Relaxed structures from a DFT study of these cases:
- a regular Si-Si bond with added H near the interface of SiO2 on Si(001) (model 2)
- a regular Si-Si bond near the interface of SiO2 on Si(001) (model 2)

They can include metastable forms and reference structures, such as a clean host or a free molecule. Learned potentials proposed many of the starting structures, and made any amorphous part.

A periodic cell (H7O84Si167, net moment 1 μB), relaxed in r2SCAN:
258
Lattice="12.1738 0 0 0 12.1738 0 0.0833 -0.0539 29.9199" pbc="T T T"
H 12.123 8.159 0.049
Si 9.072 6.926 0.207
Si 7.037 10.727 0.536
Si 4.116 5.228 0.669
O 7.853 7.9 0.676
Si 0.945 0.388 0.815
O 8.621 5.541 0.913
H 3.537 1.213 1.117
Si 10.073 2.988 1.088
O 3.871 6.778 1.06
Si 11.166 7.73 1.083
O 2.059 11.404 1.134
Si 4.922 1.742 1.219
Si 0.034 4.078 1.217
Si 10.925 11.617 1.248
Si 7.321 8.822 1.944
O 2.996 9.078 1.877
Si 6.157 0.032 2.208
Si 8.743 4.57 2.229
Si 1.141 2.314 2.297
Si 4.746 3.739 2.371
Si 3.547 7.63 2.414
Si 2.52 10.542 2.446
Si 9.941 1.124 2.469
Si 12.061 6.048 2.461
Si 10.994 9.626 2.452
Si 6.748 4.258 3.531
Si 5.592 7.983 3.51
Si 7.953 0.634 3.616
Si 9.039 9.169 3.621
Si 4.36 11.474 3.608
Si 2.965 2.983 3.677
Si 1.801 6.657 3.703
Si 10.28 5.441 3.82
Si 0.636 10.187 3.809
Si 11.655 1.792 3.875
Si 6.134 6.109 4.898
Si 3.687 1.14 4.967
Si 7.343 2.45 4.961
Si 2.398 4.818 5.048
Si 9.645 7.332 5.046
Si 4.941 9.697 5.02
Si 8.5 10.976 5.016
Si 0.045 12.064 5.102
Si 10.982 3.639 5.16
Si 1.225 8.409 5.168
Si 5.527 1.789 6.311
Si 4.291 5.462 6.309
Si 1.89 0.512 6.382
Si 9.12 3.02 6.427
Si 7.86 6.687 6.407
Si 11.504 7.875 6.438
Si 3.103 9.072 6.408
Si 6.713 10.34 6.405
Si 10.34 11.525 6.404
Si 0.628 4.261 6.49
Si 6.106 -0.008 7.739
Si 1.22 2.334 7.711
Si 4.948 3.618 7.655
Si 9.747 1.183 7.766
Si 8.5 4.859 7.77
Si 12.14 6.076 7.827
Si 3.684 7.251 7.754
Si 7.285 8.513 7.771
Si 10.938 9.719 7.788
Si 2.485 10.9 7.779
Si 3.193 2.679 8.866
Si 7.927 0.571 9.115
Si 11.584 1.787 9.132
Si 6.69 4.229 9.136
Si 1.801 6.799 9.122
Si 5.473 7.888 9.136
Si 9.107 9.114 9.132
Si 0.609 10.361 9.122
Si 4.313 11.513 9.12
Si 10.311 5.465 9.164
H 2.755 3.959 9.782
Si 3.699 1.113 10.511
Si 7.295 2.376 10.473
Si 10.94 3.611 10.471
Si 6.097 6.081 10.482
Si 9.719 7.319 10.505
Si 1.206 8.584 10.527
Si 4.883 9.716 10.502
Si 8.527 10.939 10.5
Si 12.185 12.151 10.523
Si 2.321 5.208 10.721
Si 9.116 2.965 11.826
Si 1.853 0.572 11.885
Si 5.489 1.795 11.877
Si 0.535 4.279 11.871
Si 4.3 5.538 11.894
Si 7.902 6.729 11.866
Si 11.533 7.949 11.873
Si 3.043 9.197 11.882
Si 6.696 10.365 11.854
Si 10.357 11.508 11.884
Si 8.492 4.829 13.11
Si 9.709 1.14 13.223
Si 1.253 2.449 13.155
Si 4.895 3.658 13.193
Si 12.083 6.101 13.192
Si 3.692 7.378 13.199
Si 7.349 8.603 13.239
Si 10.971 9.729 13.343
Si 6.034 12.129 13.275
Si 2.429 10.955 13.364
Si 1.792 6.753 14.408
Si 11.596 1.8 14.462
Si 3.077 3.047 14.521
Si 6.732 4.277 14.548
Si 10.235 5.442 14.513
Si 7.867 0.524 14.613
Si 5.522 7.993 14.555
Si 9.13 9.167 14.727
Si 0.595 10.351 14.781
Si 4.266 11.512 14.766
Si 2.533 4.991 15.71
Si 10.963 3.603 15.792
Si 6.337 6.215 15.844
Si 7.393 2.449 15.87
Si 9.377 7.12 15.915
Si 12.145 0.149 16.03
Si 3.665 1.291 15.978
Si 1.15 8.361 16.004
Si 4.86 9.594 16.152
Si 8.483 10.99 16.175
O 7.842 6.67 16.485
Si 0.602 4.486 16.966
Si 4.209 6.041 17.052
Si 5.561 1.994 17.218
Si 9.348 2.604 17.202
Si 11.478 7.294 17.156
Si 10.099 0.277 17.267
Si 3.207 8.237 17.312
Si 1.792 0.91 17.355
O 12.116 5.856 17.617
Si 6.75 9.971 17.573
O 5.304 3.342 18.095
H 2.158 11.953 18.245
O 6.02 0.86 18.28
Si 1.45 2.995 18.521
O 11.331 8.082 18.563
O 9.138 3.379 18.659
Si 4.253 4.405 18.717
O 3.003 8.54 18.919
Si 6.021 11.617 19.044
O 2.876 3.606 19.053
O 9.889 10.164 19.201
O 8.825 7.844 19.449
Si 7.272 8.393 19.373
Si 10.481 11.654 19.424
O 6.244 7.123 19.512
Si 10.232 8.644 19.581
O 4.524 11.372 19.631
O 0.459 2.899 19.801
O 12.052 11.67 19.876
O 4.862 4.937 20.118
Si 8.899 3.216 20.258
O 7.052 11.707 20.297
O 7.885 1.989 20.512
Si 2.937 8.337 20.526
H 7.05 9.203 20.593
O 9.641 0.078 20.679
Si 5.372 6.365 20.671
O 2.322 0.033 20.812
O 10.305 2.89 20.983
O 8.239 4.511 20.982
O 4.066 7.271 21.019
O 1.436 7.918 20.957
O 10.961 8.661 21.014
Si 3.651 11.279 20.984
Si 8.113 0.482 21.051
Si 11.889 2.736 21.217
O 3.243 9.744 21.241
Si 0.748 12.091 21.191
Si 12.193 7.9 21.741
O 0.151 1.291 21.795
O 11.721 6.359 21.804
O 6.308 6.001 21.952
O 4.558 11.74 22.231
O 0.141 3.837 22.301
Si 7.34 4.793 22.316
O 0.666 10.952 22.308
H 7.935 0.374 22.5
O 6.589 3.417 22.758
Si 12.021 5.274 22.951
O 0.119 8.608 23.206
O 8.254 5.224 23.588
Si 12.228 10.188 23.576
O 1.163 5.78 23.718
Si 4.6 0.013 23.777
O 4.965 1.58 23.77
O 10.717 10.737 23.789
O 10.825 5.289 24.019
Si 6.122 2.639 24.104
O 3.144 11.908 24.426
Si 9.434 4.78 24.613
O 5.714 11.395 24.623
O 9.555 3.164 24.721
O 7.339 1.839 24.83
O 8.21 10.633 24.765
O 6.323 8.873 24.947
O 0.968 10.48 24.888
O 3.247 5.196 25.013
O 5.611 6.347 24.96
Si 9.731 11.085 25.024
O 5.511 3.739 25.105
O 9.675 0.527 25.23
Si 1.663 5.389 25.188
Si 6.731 10.385 25.344
Si 8.844 1.905 25.439
Si 4.752 5.09 25.508
Si 2.394 10.966 25.497
O 0.982 3.963 25.602
Si 6.055 7.597 25.881
O 3.324 9.697 25.88
O 9.213 5.445 26.076
O 1.296 6.605 26.198
O 10.311 10.165 26.219
O 2.924 2.441 26.55
O 7.392 7.241 26.716
O 0.462 1.541 26.813
Si 1.388 2.896 26.762
O 4.868 7.902 26.936
O 2.162 11.739 26.894
O 8.781 2.223 27.02
O 6.678 10.527 26.976
O 4.731 5.155 27.125
H 3.634 2.635 27.171
Si 8.284 6.015 27.271
Si 3.739 8.99 27.286
O 12.027 8.487 27.49
Si 1.103 7.418 27.588
Si 11.134 9.858 27.565
Si 0.908 0.217 27.671
O 7.309 4.806 27.755
O 12.01 11.196 27.847
O 2.434 8.288 27.93
O 5.439 2.906 28.078
O 1.153 3.679 28.14
Si 5.777 4.499 28.153
O 5.518 0.284 28.263
O 4.423 10.049 28.318
Si 5.842 10.856 28.354
O 9.287 0.137 28.491
Si 8.886 1.708 28.532
O 9.156 6.581 28.518
O 0.933 6.265 28.733
O 10.009 9.768 28.753
Si 5.873 1.664 29.04
O 1.277 0.732 29.166
O 7.467 1.813 29.295
Si 1.322 4.771 29.296
O 9.891 2.632 29.396
O 5.504 5.109 29.616
Si 9.4 11.076 29.577
O 2.893 4.701 29.75

A periodic cell (H7O84Si167, charge -1), relaxed in r2SCAN:
258
Lattice="12.1738 0 0 0 12.1738 0 0.0833 -0.0539 29.9199" pbc="T T T"
H 12.104 8.171 0.052
Si 9.059 6.944 0.214
Si 7.024 10.745 0.544
Si 4.1 5.24 0.673
O 7.84 7.928 0.659
Si 0.93 0.406 0.822
O 8.594 5.566 0.924
H 3.523 1.228 1.103
Si 10.057 3.006 1.095
O 3.847 6.791 1.056
Si 11.153 7.749 1.096
O 2.039 11.417 1.136
Si 4.906 1.758 1.22
Si 0.02 4.094 1.227
Si 10.905 11.639 1.259
Si 7.304 8.835 1.941
O 2.977 9.093 1.875
Si 6.141 0.052 2.214
Si 8.727 4.585 2.235
Si 1.129 2.33 2.304
Si 4.73 3.753 2.375
Si 3.53 7.645 2.415
Si 9.917 1.146 2.481
Si 12.048 6.065 2.47
Si 10.982 9.65 2.465
Si 2.506 10.557 2.452
Si 6.734 4.268 3.539
Si 5.578 7.995 3.507
Si 7.927 0.658 3.635
Si 9.019 9.185 3.619
Si 4.345 11.492 3.612
Si 2.951 2.998 3.688
Si 1.789 6.673 3.711
Si 10.265 5.454 3.825
Si 0.628 10.211 3.825
Si 11.64 1.808 3.88
Si 6.114 6.119 4.9
Si 3.678 1.156 4.979
Si 7.304 2.469 4.99
Si 9.623 7.347 5.045
Si 4.929 9.713 5.014
Si 8.483 10.989 5.02
Si 2.387 4.835 5.055
Si 0.042 12.094 5.125
Si 10.967 3.652 5.168
Si 1.221 8.428 5.175
Si 4.28 5.47 6.319
Si 1.887 0.55 6.413
Si 5.485 1.833 6.353
Si 9.102 3.031 6.431
Si 7.844 6.695 6.411
Si 11.487 7.886 6.426
Si 3.111 9.075 6.411
Si 6.696 10.352 6.407
Si 10.328 11.537 6.405
Si 0.614 4.268 6.497
Si 6.088 0.007 7.737
Si 4.861 3.653 7.734
Si 9.728 1.19 7.767
Si 1.23 2.373 7.769
Si 8.483 4.863 7.778
Si 12.108 6.093 7.816
Si 3.668 7.246 7.771
Si 7.268 8.524 7.776
Si 10.931 9.726 7.783
Si 2.481 10.909 7.771
Si 7.911 0.577 9.115
Si 11.565 1.788 9.126
Si 3.059 2.957 9.098
Si 6.667 4.239 9.136
Si 1.776 6.77 9.102
Si 5.458 7.9 9.143
Si 9.104 9.113 9.128
Si 0.613 10.346 9.116
Si 4.292 11.55 9.123
H 3.989 5.388 9.232
Si 10.304 5.451 9.164
Si 2.69 4.955 10.257
Si 3.66 1.166 10.501
Si 7.293 2.387 10.47
Si 10.979 3.616 10.487
Si 6.101 6.092 10.49
Si 9.735 7.317 10.497
Si 1.202 8.557 10.515
Si 4.878 9.743 10.493
Si 8.524 10.941 10.493
Si 12.189 12.144 10.51
Si 0.72 4.293 11.691
Si 9.131 2.963 11.808
Si 7.92 6.729 11.85
Si 6.697 10.363 11.849
Si 1.851 0.564 11.888
Si 5.48 1.79 11.866
Si 4.309 5.49 11.865
Si 11.546 7.935 11.868
Si 3.044 9.179 11.866
Si 10.362 11.501 11.873
Si 1.244 2.476 13.102
Si 8.51 4.824 13.093
Si 12.142 6.036 13.095
Si 9.717 1.139 13.21
Si 4.907 3.65 13.195
Si 3.686 7.337 13.162
Si 7.358 8.595 13.223
Si 10.976 9.718 13.329
Si 6.036 12.127 13.265
Si 2.427 10.937 13.351
Si 11.614 1.802 14.435
Si 1.789 6.734 14.377
Si 3.071 3.029 14.494
Si 6.752 4.26 14.532
Si 10.288 5.428 14.456
Si 5.522 7.962 14.518
Si 7.875 0.519 14.6
Si 9.137 9.161 14.712
Si 0.598 10.34 14.77
Si 4.267 11.499 14.75
Si 2.54 4.976 15.684
Si 10.976 3.599 15.77
Si 6.357 6.198 15.814
Si 7.406 2.441 15.86
Si 9.407 7.103 15.87
Si 12.155 0.147 16.007
Si 3.665 1.281 15.96
Si 1.152 8.341 15.977
Si 4.861 9.57 16.12
Si 8.494 10.984 16.159
O 7.87 6.649 16.443
Si 0.611 4.478 16.947
Si 4.22 6.027 17.023
Si 11.486 7.278 17.135
Si 10.109 0.278 17.246
Si 5.563 1.985 17.196
Si 9.361 2.604 17.184
Si 1.796 0.903 17.343
Si 3.208 8.218 17.287
Si 6.75 9.959 17.546
O 12.126 5.845 17.611
O 5.309 3.327 18.086
H 2.156 11.948 18.239
O 6.016 0.849 18.264
Si 1.456 2.991 18.504
O 11.332 8.065 18.547
O 9.147 3.376 18.65
Si 4.258 4.398 18.694
O 2.999 8.523 18.899
O 2.882 3.601 19.043
Si 6.023 11.604 19.02
O 9.905 10.162 19.18
O 8.828 7.848 19.445
Si 7.273 8.394 19.353
Si 10.489 11.656 19.4
O 6.253 7.117 19.499
Si 10.239 8.641 19.56
O 4.531 11.363 19.626
O 0.468 2.911 19.794
O 12.059 11.672 19.869
O 4.867 4.931 20.099
Si 8.906 3.212 20.244
O 7.058 11.7 20.273
O 7.891 1.985 20.503
Si 2.938 8.326 20.503
H 7.042 9.2 20.575
O 9.648 0.072 20.66
Si 5.375 6.359 20.65
O 2.329 0.03 20.811
Si 8.119 0.473 21.028
O 10.309 2.888 20.976
O 8.244 4.504 20.975
O 4.07 7.265 21.002
O 1.441 7.905 20.952
O 10.969 8.665 20.995
Si 3.654 11.269 20.973
Si 11.895 2.742 21.204
O 3.236 9.735 21.222
Si 0.752 12.097 21.181
Si 12.194 7.903 21.729
O 0.162 1.3 21.785
O 11.711 6.365 21.806
O 6.306 5.995 21.937
O 4.555 11.72 22.23
O 0.137 3.843 22.297
Si 7.34 4.79 22.302
O 0.662 10.964 22.305
H 7.938 0.36 22.478
O 6.591 3.414 22.751
Si 12.013 5.278 22.949
O 0.118 8.616 23.193
O 8.249 5.227 23.58
Si 12.224 10.194 23.568
O 1.153 5.787 23.719
Si 4.596 0.011 23.77
O 4.963 1.577 23.754
O 10.713 10.74 23.79
O 10.818 5.289 24.02
Si 6.115 2.641 24.095
O 3.14 11.916 24.425
Si 9.424 4.785 24.611
O 5.709 11.4 24.626
O 9.543 3.17 24.721
O 7.329 1.845 24.832
O 8.204 10.638 24.766
O 0.964 10.486 24.882
O 3.239 5.215 25.011
O 5.61 6.352 24.96
O 6.319 8.879 24.951
Si 9.726 11.09 25.023
O 5.494 3.743 25.088
O 9.666 0.533 25.228
Si 1.655 5.401 25.19
Si 6.726 10.392 25.349
Si 8.834 1.91 25.441
Si 4.745 5.096 25.503
Si 2.387 10.976 25.496
O 0.979 3.973 25.604
Si 6.048 7.602 25.885
O 3.317 9.707 25.879
O 9.198 5.453 26.073
O 1.285 6.617 26.199
O 10.303 10.172 26.22
O 2.917 2.464 26.565
O 7.383 7.248 26.724
O 0.456 1.552 26.813
Si 1.378 2.91 26.771
O 4.856 7.908 26.933
O 2.152 11.752 26.891
O 8.775 2.231 27.02
O 6.673 10.537 26.979
O 4.726 5.16 27.119
H 3.623 2.648 27.195
Si 8.276 6.021 27.277
Si 3.732 9 27.287
O 12.017 8.499 27.492
Si 1.093 7.429 27.592
Si 11.124 9.871 27.57
Si 0.901 0.229 27.674
O 7.298 4.812 27.757
O 12.002 11.208 27.843
O 2.424 8.301 27.928
O 5.426 2.916 28.079
O 1.127 3.696 28.143
Si 5.765 4.508 28.157
O 5.509 0.296 28.258
O 4.418 10.059 28.315
Si 5.838 10.868 28.361
O 9.276 0.149 28.492
Si 8.876 1.719 28.536
O 9.151 6.585 28.522
O 0.924 6.278 28.734
O 9.999 9.785 28.756
Si 5.86 1.674 29.045
O 1.267 0.743 29.168
O 7.455 1.828 29.291
Si 1.307 4.783 29.306
O 9.88 2.645 29.398
O 5.487 5.125 29.614
Si 9.388 11.091 29.586
O 2.883 4.709 29.741

A periodic cell (H7O84Si167, charge -1), relaxed in r2SCAN:
258
Lattice="12.1738 0 0 0 12.1738 0 0.0833 -0.0539 29.9199" pbc="T T T"
H 12.107 8.171 0.048
Si 9.065 6.939 0.209
Si 7.033 10.746 0.543
Si 4.109 5.241 0.674
O 7.849 7.922 0.665
Si 0.937 0.404 0.823
O 8.597 5.554 0.903
H 3.531 1.229 1.099
Si 10.066 3.004 1.092
O 3.858 6.792 1.057
Si 11.16 7.743 1.093
O 2.048 11.417 1.139
Si 4.916 1.755 1.22
Si 0.029 4.092 1.227
Si 10.914 11.633 1.256
Si 7.316 8.838 1.942
O 2.987 9.096 1.877
Si 6.145 0.047 2.217
Si 8.733 4.587 2.225
Si 1.135 2.328 2.305
Si 4.74 3.751 2.374
Si 3.541 7.647 2.417
Si 9.927 1.141 2.476
Si 12.058 6.063 2.469
Si 10.991 9.644 2.463
Si 2.513 10.558 2.455
Si 6.744 4.273 3.534
Si 5.592 8.001 3.501
Si 7.936 0.657 3.631
Si 9.031 9.185 3.624
Si 4.349 11.492 3.622
Si 2.959 3.002 3.684
Si 1.802 6.667 3.71
Si 10.265 5.457 3.814
Si 0.634 10.21 3.825
Si 11.641 1.814 3.88
Si 6.129 6.13 4.889
Si 3.674 1.159 4.985
Si 7.313 2.47 4.983
Si 9.643 7.347 5.048
Si 4.937 9.706 5.021
Si 8.487 10.99 5.021
Si 2.397 4.83 5.06
Si 0.042 12.094 5.119
Si 10.975 3.667 5.16
Si 1.226 8.424 5.175
Si 5.505 1.81 6.346
Si 4.302 5.47 6.31
Si 1.883 0.53 6.415
Si 9.113 3.034 6.422
Si 7.858 6.698 6.402
Si 11.504 7.879 6.442
Si 3.108 9.079 6.419
Si 6.701 10.352 6.412
Si 10.331 11.537 6.406
Si 0.631 4.261 6.498
Si 6.081 -0.003 7.749
Si 1.197 2.349 7.743
Si 4.944 3.654 7.687
Si 9.723 1.19 7.765
Si 8.511 4.874 7.767
Si 12.156 6.082 7.825
Si 3.682 7.251 7.755
Si 7.28 8.521 7.772
Si 10.938 9.727 7.785
Si 2.488 10.909 7.785
H 2.524 4.599 7.932
Si 2.974 3.303 8.915
Si 7.907 0.581 9.113
Si 11.565 1.761 9.125
Si 6.708 4.242 9.128
Si 1.838 6.713 9.137
Si 5.461 7.921 9.136
Si 9.107 9.118 9.128
Si 0.616 10.342 9.122
Si 4.271 11.609 9.146
Si 10.327 5.466 9.154
Si 3.619 1.321 10.408
Si 7.281 2.384 10.477
Si 10.946 3.599 10.466
Si 2.429 4.914 10.522
Si 6.092 6.095 10.476
Si 9.725 7.316 10.495
Si 1.22 8.544 10.504
Si 4.862 9.771 10.484
Si 8.523 10.945 10.494
Si 12.197 12.137 10.525
Si 1.891 0.58 11.848
Si 5.442 1.788 11.837
Si 9.116 2.957 11.815
Si 0.593 4.248 11.815
Si 4.277 5.489 11.846
Si 6.687 10.373 11.843
Si 7.904 6.728 11.851
Si 11.543 7.943 11.858
Si 3.038 9.196 11.866
Si 10.362 11.5 11.876
Si 1.249 2.427 13.139
Si 8.497 4.823 13.094
Si 12.111 6.074 13.141
Si 3.688 7.351 13.148
Si 9.711 1.134 13.215
Si 4.907 3.648 13.176
Si 7.345 8.603 13.219
Si 10.975 9.719 13.33
Si 2.424 10.96 13.341
Si 6.025 12.144 13.252
Si 1.798 6.741 14.38
Si 11.6 1.788 14.453
Si 3.08 3.037 14.497
Si 6.739 4.264 14.533
Si 10.261 5.429 14.475
Si 5.516 7.965 14.519
Si 7.862 0.519 14.596
Si 9.131 9.161 14.708
Si 4.264 11.505 14.743
Si 0.6 10.345 14.765
Si 2.536 4.979 15.689
Si 10.968 3.596 15.777
Si 6.348 6.202 15.818
Si 7.398 2.443 15.859
Si 9.393 7.111 15.88
Si 12.148 0.138 16.021
Si 3.666 1.284 15.961
Si 1.153 8.348 15.977
Si 4.856 9.576 16.118
Si 8.485 10.985 16.156
O 7.858 6.657 16.453
Si 0.605 4.482 16.948
Si 4.215 6.031 17.029
Si 11.483 7.285 17.133
Si 5.561 1.986 17.201
Si 9.352 2.6 17.188
Si 10.099 0.273 17.252
Si 1.794 0.906 17.343
Si 3.207 8.224 17.289
Si 6.746 9.958 17.545
O 12.118 5.85 17.609
O 5.304 3.327 18.091
H 2.162 11.956 18.243
O 6.02 0.851 18.266
Si 1.451 2.994 18.504
O 11.333 8.079 18.541
O 9.14 3.371 18.653
Si 4.255 4.4 18.698
O 3.002 8.531 18.901
O 2.877 3.604 19.044
Si 6.023 11.604 19.021
O 9.894 10.162 19.193
Si 7.274 8.39 19.35
O 8.829 7.842 19.435
Si 10.483 11.655 19.408
O 6.252 7.115 19.498
Si 10.237 8.64 19.56
O 4.53 11.366 19.625
O 0.463 2.908 19.793
O 12.054 11.669 19.869
O 4.863 4.932 20.103
Si 8.902 3.21 20.248
O 7.059 11.697 20.273
O 7.888 1.983 20.511
Si 2.939 8.331 20.505
H 7.05 9.197 20.573
O 9.645 0.073 20.67
Si 5.374 6.36 20.652
O 2.327 0.029 20.808
O 1.441 7.91 20.949
Si 8.114 0.471 21.035
O 10.307 2.889 20.979
O 8.241 4.504 20.975
O 4.071 7.268 21.003
O 10.966 8.655 20.995
Si 3.654 11.272 20.973
Si 11.893 2.739 21.205
O 3.24 9.738 21.226
Si 0.75 12.093 21.18
Si 12.196 7.9 21.728
O 0.159 1.296 21.784
O 11.72 6.359 21.801
O 6.306 5.995 21.939
O 4.556 11.729 22.227
O 0.14 3.837 22.298
Si 7.34 4.791 22.305
O 0.663 10.959 22.303
H 7.928 0.356 22.484
O 6.591 3.415 22.753
Si 12.018 5.274 22.948
O 0.118 8.612 23.192
O 8.25 5.228 23.58
Si 12.227 10.191 23.567
O 1.157 5.783 23.719
Si 4.598 0.012 23.77
O 4.964 1.579 23.759
O 10.715 10.738 23.786
O 10.82 5.29 24.015
Si 6.118 2.64 24.098
O 3.142 11.913 24.423
Si 9.427 4.784 24.61
O 5.713 11.399 24.621
O 9.547 3.169 24.715
O 7.333 1.843 24.832
O 8.208 10.636 24.764
O 6.32 8.879 24.947
O 0.967 10.482 24.88
O 3.243 5.209 25.011
O 5.609 6.352 24.957
Si 9.729 11.089 25.021
O 5.501 3.744 25.092
O 9.67 0.532 25.224
Si 1.659 5.397 25.191
Si 6.728 10.391 25.346
Si 8.839 1.909 25.439
Si 4.748 5.095 25.505
Si 2.39 10.973 25.494
O 0.981 3.971 25.605
Si 6.051 7.602 25.881
O 3.321 9.705 25.877
O 9.205 5.451 26.071
O 1.291 6.616 26.197
O 10.309 10.17 26.216
O 2.922 2.459 26.558
O 7.388 7.247 26.714
O 0.461 1.55 26.814
Si 1.384 2.907 26.77
O 4.862 7.908 26.932
O 2.156 11.749 26.889
O 8.785 2.23 27.017
O 6.676 10.535 26.975
O 4.729 5.16 27.12
H 3.63 2.64 27.187
Si 8.281 6.022 27.273
Si 3.737 8.999 27.286
O 12.023 8.498 27.488
Si 1.098 7.427 27.59
Si 11.128 9.868 27.568
Si 0.906 0.226 27.674
O 7.303 4.814 27.753
O 12.006 11.205 27.84
O 2.429 8.299 27.927
O 5.433 2.915 28.08
O 1.142 3.693 28.143
Si 5.771 4.508 28.158
O 5.516 0.295 28.256
O 4.422 10.059 28.313
Si 5.843 10.868 28.36
O 9.285 0.148 28.489
Si 8.886 1.718 28.534
O 9.155 6.592 28.515
O 0.929 6.274 28.731
O 10.002 9.782 28.751
Si 5.869 1.673 29.045
O 1.273 0.738 29.167
O 7.464 1.827 29.288
Si 1.315 4.782 29.306
O 9.889 2.644 29.395
O 5.495 5.126 29.614
Si 9.395 11.09 29.583
O 2.891 4.713 29.742
